Relaxed structures from a DFT study of interstitial H near the interface of amorphous Al2O3 on amorphous InGaZn4O7

They can include metastable forms and reference structures, such as a clean host or a free molecule. Learned potentials proposed many of the starting structures, and made any amorphous part.

A periodic cell (Al104Ga22HIn22O310Zn88, net moment 1 μB), relaxed in HSE06:
547
Lattice="11 11 0 -11 11 0 0 0 25.5228" pbc="T T T"
Zn 3.565 4.389 0.031
Al -7.382 12.347 0.032
Al 3.62 12.344 0.032
Zn 3.571 15.389 0.034
Zn 0.56 1.344 0.183
O -2.436 7.762 0.164
Zn 0.557 12.34 0.179
O -5.492 14.874 0.156
O 5.519 14.883 0.162
O -2.436 18.762 0.166
Al -0.308 4.588 0.327
Al -0.306 15.589 0.318
Zn 2.241 6.977 0.361
Zn -0.48 7.908 0.416
Zn -5.909 8.636 0.36
Zn 5.093 8.635 0.364
Zn 2.245 17.973 0.353
Zn -0.478 18.907 0.418
Ga -4.354 11.501 0.488
Ga 6.646 11.498 0.494
O -3.994 9.732 0.561
O 7.005 9.73 0.563
In -3.423 5.827 0.658
In -3.419 16.829 0.654
O -7.798 8.841 0.764
O 3.204 8.842 0.767
O 3.002 5.613 1.419
O -4.985 7.204 1.411
O 6.018 7.203 1.416
Zn -2.383 13.29 1.442
Zn 8.623 13.295 1.412
O 3.002 16.614 1.418
O -7.046 12.862 1.689
O 3.962 12.858 1.689
O -0.561 1.557 1.824
O -0.553 12.555 1.825
O -3.238 15.004 2.039
O -3.223 3.981 2.056
O -0.125 4.48 2.11
O 0.874 7.602 2.088
In -3.25 8.453 2.099
In 7.752 8.456 2.103
O -4.145 12.364 2.095
O 6.872 12.362 2.099
O -0.123 15.484 2.099
O 0.872 18.605 2.087
In -5.284 14.201 2.255
In 5.725 14.197 2.258
Zn 4.467 6.524 2.373
Zn 4.466 17.526 2.373
O -2.339 6.589 2.545
Zn 1.37 5.702 2.568
Zn -8.632 8.904 2.604
Zn 2.369 8.904 2.609
Zn 1.367 16.706 2.564
O -2.321 17.599 2.552
Zn -0.278 10.902 2.807
Zn 10.724 10.901 2.798
O -1.462 9.36 2.942
O -1.462 20.367 2.944
O -9.315 10.687 3.039
O 1.684 10.686 3.046
Ga -7.941 11.963 3.048
Ga 3.061 11.961 3.047
Zn 0.353 13.808 3.138
Zn 0.34 2.798 3.152
O 4.876 4.877 3.306
O 4.881 15.879 3.302
Zn -0.507 7.694 3.531
Zn -0.512 18.696 3.528
In -2.057 4.826 3.634
O -7.201 7.919 3.613
O 3.799 7.914 3.616
O -4.044 9.578 3.625
O 6.96 9.58 3.63
In -2.059 15.83 3.631
O 2.184 2.451 3.794
O -6.592 11.017 3.842
O 4.407 11.016 3.843
O 2.189 13.453 3.79
Zn -4.686 11.645 3.852
Zn 6.311 11.644 3.851
H -2.41 13.251 3.964
O 1.964 5.462 4.442
Zn -5.713 8.947 4.44
Zn 5.292 8.94 4.439
O -5.453 13.542 4.36
O 5.549 13.546 4.357
O 1.972 16.471 4.438
In 3.444 3.861 4.634
Ga -2.365 9.988 4.588
Ga 8.641 10.008 4.59
In 3.449 14.863 4.627
O -0.786 3.398 4.682
O -0.748 14.437 4.672
Zn -5.241 5.718 4.834
O -0.733 11.14 4.797
O 10.275 11.16 4.785
Zn -5.238 16.717 4.834
O 0.925 8.373 4.86
O 0.925 19.382 4.857
O -1.032 6.299 5.017
O -1.038 17.318 5.029
Zn 2.613 7.313 5.075
Zn 2.614 18.323 5.074
Zn -9.982 10.326 5.2
Zn 1.016 10.315 5.211
O -3.416 5.018 5.279
O -3.414 16.017 5.277
O -3.344 11.385 5.376
O 7.67 11.422 5.353
O -4.654 7.368 5.563
O 6.351 7.367 5.56
In 0.392 4.83 5.734
Zn -6.738 11.482 5.725
Zn 4.259 11.471 5.728
In 0.406 15.858 5.742
O -2.074 8.61 5.77
O -2.079 19.635 5.784
Ga -2.879 6.853 5.909
Zn 9.419 12.54 5.938
Ga -2.872 17.864 5.906
Zn -1.598 12.492 5.968
O -6.356 15.64 6.084
O 4.643 15.639 6.083
O -5.934 9.736 6.203
O 5.086 9.74 6.197
O -8.589 11.234 6.204
O 2.407 11.23 6.21
In -4.547 14.22 6.179
In 6.447 14.218 6.183
In -0.257 7.93 6.59
In -0.256 18.947 6.589
O 1.806 3.588 6.679
O 1.805 14.592 6.682
O 3.244 7.729 6.848
O 3.244 18.725 6.85
Zn -4.39 10.79 6.93
Zn 6.631 10.804 6.91
Zn 1.517 1.665 7.039
O -5.626 12.458 7.026
O 5.372 12.457 7.022
Zn 1.514 12.669 7.034
O -2.811 13.453 7.147
O 8.187 13.456 7.144
Zn -5.679 8.122 7.233
Zn 5.325 8.131 7.232
O 0.561 6.16 7.42
Zn -8.218 9.593 7.444
O 0.562 17.176 7.426
O 0.736 9.47 7.476
Zn 2.77 9.588 7.453
O 0.747 20.476 7.481
O -0.299 1.473 7.603
O -0.302 12.465 7.604
O -2.266 6.904 7.73
O -2.269 17.909 7.73
Zn 4.688 5.117 7.973
Zn 4.683 16.114 7.974
Zn 2.328 6.789 8.239
O -4.739 15.046 8.185
O 6.255 15.042 8.19
Zn 2.327 17.794 8.245
Ga 1.972 3.839 8.534
O -5.4 6.752 8.543
O 5.601 6.759 8.54
O -4.241 9.634 8.46
O 6.764 9.653 8.452
Ga 1.972 14.837 8.536
Zn -1.298 2.861 8.553
Zn -6.763 12.188 8.585
Zn 4.236 12.185 8.581
Zn -1.293 13.864 8.556
Zn 0.044 10.824 8.653
Zn 0.044 21.83 8.651
Zn -3.691 5.628 8.84
Zn -4.005 13.373 8.807
Zn 6.995 13.368 8.806
Zn -3.687 16.634 8.833
O -7.162 10.306 8.928
O 3.836 10.303 8.927
O -8.442 13.124 8.902
O 2.557 13.122 8.902
Zn -0.75 5.723 8.961
Zn -0.751 16.728 8.961
O 3.12 5.124 9.117
In -2.667 8.51 9.141
In 8.328 8.518 9.134
O 3.117 16.124 9.121
O -2.209 15.472 9.349
O 0.399 4.016 9.429
O -2.21 4.469 9.35
O 0.396 15.015 9.426
O -1.495 10.125 9.701
O 9.508 10.125 9.7
O 2.358 7.742 9.859
O -5.313 12.409 9.938
O 5.685 12.408 9.937
O 2.366 18.739 9.868
Zn -5.296 10.243 10.101
Zn 5.705 10.245 10.096
O -2.438 13.046 10.082
O 8.561 13.044 10.082
O -0.544 7.126 10.276
O -9.825 10.966 10.261
O 1.175 10.964 10.261
O -0.538 18.124 10.281
O -3.458 7.093 10.419
Zn -5.468 7.279 10.404
Zn 5.535 7.279 10.404
O -3.456 18.099 10.415
In -8.149 9.615 10.694
In 2.852 9.613 10.695
Ga -2.431 11.375 10.826
Ga 8.569 11.372 10.825
In -8.854 12.691 10.985
In 2.146 12.69 10.985
Ga -2.574 3.679 11.115
Ga 1.095 7.263 11.071
Ga -2.575 14.681 11.114
Ga 1.1 18.263 11.076
Zn 3.475 5.105 11.238
O -6.235 8.845 11.247
O 4.765 8.845 11.244
Zn 3.475 16.104 11.239
Zn 0.408 4.402 11.394
Zn -0.214 9.97 11.406
O -3.821 10.394 11.379
O 7.179 10.391 11.376
Ga -5.595 13.471 11.401
Ga 5.405 13.471 11.4
O -4.392 14.892 11.366
O 6.608 14.891 11.366
Zn 0.407 15.403 11.393
Zn -0.213 20.969 11.404
O -7.295 14.181 11.5
O 3.705 14.18 11.5
Zn -2.013 6.958 11.736
Zn -2.012 17.961 11.732
O -7.517 11.316 11.825
O 3.481 11.315 11.825
O -1.4 4.934 11.852
O 4.95 6.144 11.95
O -1.401 15.934 11.852
O -6.051 6.144 11.952
O 1.203 8.813 12.049
O 1.712 5.771 12.057
O 1.713 16.769 12.06
O 1.204 19.815 12.051
O 0.73 2.658 12.16
O -1.203 11.429 12.172
O 9.796 11.428 12.172
O 0.73 13.658 12.159
O -1.588 8.655 12.656
O -1.588 19.655 12.658
Zn -4.528 5.298 12.787
Zn -4.528 16.299 12.787
O -2.534 2.637 12.898
O -2.535 13.637 12.898
Zn -6.265 7.853 12.985
Zn 4.736 7.854 12.984
Zn -3.248 9.588 13.033
Zn 7.752 9.588 13.033
Ga -0.808 1.973 13.126
O -5.371 12.634 13.14
O 5.629 12.634 13.139
Ga -0.808 12.975 13.127
Al -6.885 11.538 13.425
Al 4.116 11.538 13.425
O -2.999 6.24 13.62
O -3 17.241 13.62
Zn 0.029 8.584 13.7
Zn 0.028 19.585 13.701
Zn -1.332 5.287 13.805
Zn -1.332 16.289 13.804
O 3.013 7.54 13.89
O 3.013 18.539 13.89
Al 2.013 6.077 14.04
Al 2.014 17.076 14.04
O -4.656 8.333 14.109
O 6.344 8.333 14.109
Ga -3.882 13.421 14.121
Ga 7.118 13.42 14.121
Zn -6.689 14.255 14.091
Zn 4.312 14.254 14.09
Zn 1.565 2.7 14.156
O 2.732 4.437 14.239
O 0.231 6.676 14.242
Zn 1.566 13.7 14.155
O 2.733 15.436 14.24
O 0.231 17.676 14.242
O -6.771 9.992 14.346
O 4.229 9.992 14.346
O -7.816 12.667 14.29
O 3.185 12.666 14.29
O -4.813 15.067 14.346
O 6.188 15.066 14.346
O 0.193 1.253 14.43
O -0.451 3.745 14.402
O 0.194 12.254 14.43
O -0.451 14.745 14.401
O -3.783 10.642 14.619
O 7.217 10.642 14.619
O 1.243 9.636 14.849
O 1.244 20.636 14.851
Al -3.433 7.319 14.979
Al -8.141 8.926 14.954
Al 2.859 8.926 14.954
Al -3.434 18.319 14.979
Al -5.207 9.767 15.258
Al 5.793 9.767 15.259
Al -10.629 11.009 15.569
Al 0.371 11.009 15.568
O -3.2 12.89 15.775
O 7.8 12.889 15.775
O -1.966 7.835 15.852
O -1.967 18.834 15.852
O 4.346 5.691 16.018
O 1.828 6.012 15.997
O -1.282 10.428 15.97
O 9.718 10.427 15.969
Al -2.871 11.183 15.991
Al 8.129 11.182 15.991
O 4.348 16.691 16.018
O 1.829 17.011 15.998
Al -0.233 3.785 16.118
Al 0.196 6.713 16.064
Al -0.233 14.785 16.117
Al -5.104 15.778 16.062
Al 5.897 15.777 16.062
Al 0.198 17.712 16.064
Al 2.965 4.44 16.153
O -4.189 6.377 16.234
O -6.409 14.245 16.168
O 4.592 14.245 16.168
Al 2.966 15.44 16.153
O -4.191 17.378 16.234
O 1.498 3.264 16.268
O 1.498 14.264 16.268
O -0.894 5.429 16.594
O -7.819 8.415 16.598
O 3.181 8.415 16.597
O -5.668 11.166 16.561
O 5.332 11.166 16.562
O -0.893 16.428 16.594
O -4.645 8.9 16.704
O 6.355 8.9 16.704
O -3.603 4.161 16.981
Al -1.269 8.968 16.973
O -3.603 15.161 16.98
Al -1.269 19.967 16.973
O 0.33 8.193 17.073
O 0.91 11.549 17.068
O -10.091 11.55 17.07
Al -6.158 12.784 17.119
Al 4.843 12.784 17.119
O 0.33 19.192 17.073
O -1.149 2.887 17.25
O -1.149 13.886 17.249
Al 3.506 6.493 17.41
Al 3.507 17.493 17.409
Al 1.621 2.008 17.538
Al -2.451 5.37 17.544
Al 1.622 13.007 17.538
Al -3.035 13.543 17.526
Al 7.965 13.543 17.526
Al -2.45 16.37 17.544
O -3.264 11.005 17.733
O 7.736 11.006 17.732
Al -4.582 7.457 17.795
Al 6.417 7.457 17.795
Al 1.921 8.652 17.835
Al 1.921 19.651 17.835
O 3.067 4.73 17.938
O -7.713 12.535 17.947
O 3.288 12.535 17.947
O 3.069 15.73 17.938
Al -4.919 10.243 17.978
Al 6.081 10.243 17.979
O -4.829 13.34 18.21
O 6.171 13.34 18.21
O -5.982 6.565 18.44
O 5.018 6.564 18.44
O -3.222 6.599 18.568
O 2.415 7.196 18.629
O -3.222 17.599 18.567
O 2.416 18.195 18.628
O -1.514 9.434 18.672
O -1.514 20.433 18.672
O -8.787 10.035 18.84
O 2.214 10.036 18.841
O 1.093 2.947 18.931
O 1.094 13.946 18.93
Al -0.803 3.078 19.103
O -1.833 4.579 19.1
O -5.011 8.822 19.081
O 5.987 8.821 19.081
O -2.208 12.899 19.085
O 8.792 12.899 19.085
Al -0.803 14.077 19.102
O -1.834 15.578 19.099
Al -2.06 11.14 19.238
Al 8.94 11.139 19.238
Al -7.674 11.337 19.249
Al 3.328 11.338 19.25
O -5.914 11.13 19.322
O 5.087 11.13 19.324
Al 2.51 4.189 19.491
Al 2.511 15.187 19.49
Al -5.261 14.101 19.721
Al 5.74 14.101 19.721
O -4.55 4.695 20.055
O 1.137 5.296 20.074
Al -5.81 5.935 20.079
Al 5.189 5.934 20.079
Al -0.995 8.509 20.066
O -7.055 14.111 20.106
O 3.945 14.11 20.106
O -4.551 15.695 20.054
O 1.139 16.294 20.074
Al -2.821 16.629 20.15
Al -0.995 19.507 20.065
Al -2.821 5.63 20.151
O 0.731 8.412 20.151
O 0.731 19.412 20.151
Al 2.029 6.959 20.336
O -0.326 11.253 20.264
O 10.673 11.253 20.262
Al 2.03 17.958 20.335
Al -9.822 10.147 20.422
Al 1.179 10.146 20.422
O -1.671 7.003 20.465
O -1.671 18.001 20.464
O 3.571 5.578 20.637
Al -5.95 8.643 20.57
Al 5.048 8.642 20.57
O -3.242 10.814 20.559
O 7.757 10.811 20.557
O 3.572 16.578 20.638
O -8.554 11.42 20.786
O 2.447 11.42 20.787
O -0.471 3.029 20.941
Al -4.895 11.346 20.851
Al 6.105 11.345 20.856
O -0.47 14.028 20.942
O -7.678 8.333 20.975
O 3.32 8.332 20.976
O -5.096 13.067 21.143
O 5.905 13.068 21.144
O -5.141 7.157 21.19
O 5.858 7.156 21.19
Al 0.569 4.359 21.421
Al 0.571 15.358 21.421
O -1.48 9.191 21.646
O -1.481 20.19 21.644
Al -0.254 1.427 21.665
O -5.694 9.989 21.657
O 5.303 9.986 21.657
Al -0.252 12.427 21.666
Al -6.74 13.631 21.843
Al 4.261 13.631 21.845
O 2.186 3.762 22.038
O -2.626 5.55 22.021
O 2.189 14.761 22.039
O -2.629 16.549 22.019
O 1.84 6.64 22.137
O 1.841 17.64 22.136
Al -1.971 7.298 22.188
Al -2.591 10.493 22.226
Al 8.409 10.491 22.224
Al -1.972 18.297 22.187
O -10.053 10.079 22.357
O 0.949 10.078 22.357
Al 3.284 5.333 22.504
O -1.759 12.131 22.527
O 9.238 12.13 22.523
Al 3.286 16.333 22.504
Al -8.65 11.322 22.576
Al 2.351 11.32 22.577
Al -8.014 8.065 22.742
Al 2.984 8.064 22.744
O -7.04 12.149 22.766
O 3.961 12.148 22.767
O -6.285 15.078 22.816
O 4.716 15.078 22.818
O 1.068 1.619 22.925
O 1.071 12.618 22.927
O -0.214 4.816 22.957
O -3.364 7.931 23.008
O 7.635 7.928 23.009
O -4.156 11.326 23
O 6.841 11.324 22.991
O -0.213 15.818 22.954
Al -5.021 7.214 23.081
Al 5.978 7.212 23.081
O -6.783 6.822 23.159
O 4.216 6.821 23.159
Al -2.044 4.588 23.338
O -0.56 7.493 23.266
Al -2.044 15.587 23.334
O -0.56 18.494 23.263
Al -0.382 9.309 23.363
Al -5.929 10.568 23.378
Al 5.071 10.565 23.379
O -3.441 14.38 23.4
O 7.56 14.381 23.399
Al -0.383 20.308 23.362
O -7.74 9.847 23.476
O 3.26 9.846 23.477
Al 7.902 12.661 23.544
Al 0.824 6.357 23.647
Al -3.092 12.661 23.553
Al 0.823 17.358 23.644
Al 1.644 3.267 23.762
Al 1.65 14.265 23.764
O -2.033 9.947 23.89
O 8.965 9.946 23.887
Al -4.958 15.213 24
Al 6.045 15.216 24
O 2.278 5.089 24.08
O -5.244 8.867 24.08
O 5.756 8.865 24.082
O 2.281 16.089 24.081
O -4.46 5.876 24.211
O 1.944 7.867 24.212
O -4.463 16.874 24.213
O 1.943 18.869 24.208
Al -3.299 8.891 24.545
Al 7.701 8.889 24.546
O -7.993 13.733 24.758
O 3.014 13.734 24.76
Al -8.879 9.571 24.991
Al 2.122 9.57 24.993
O 0.389 3.166 25.086
O -1.921 4.747 25.118
O 0.302 9.536 25.072
O -5.954 11.412 25.074
O 5.049 11.41 25.075
O 0.392 14.164 25.082
O -1.918 15.753 25.111
O 0.3 20.535 25.071
O -2.975 12.479 25.277
O 8.018 12.474 25.267
O 0.348 6.155 25.414
O 0.351 17.157 25.41
O -8.826 11.318 25.492
O 2.176 11.319 25.492
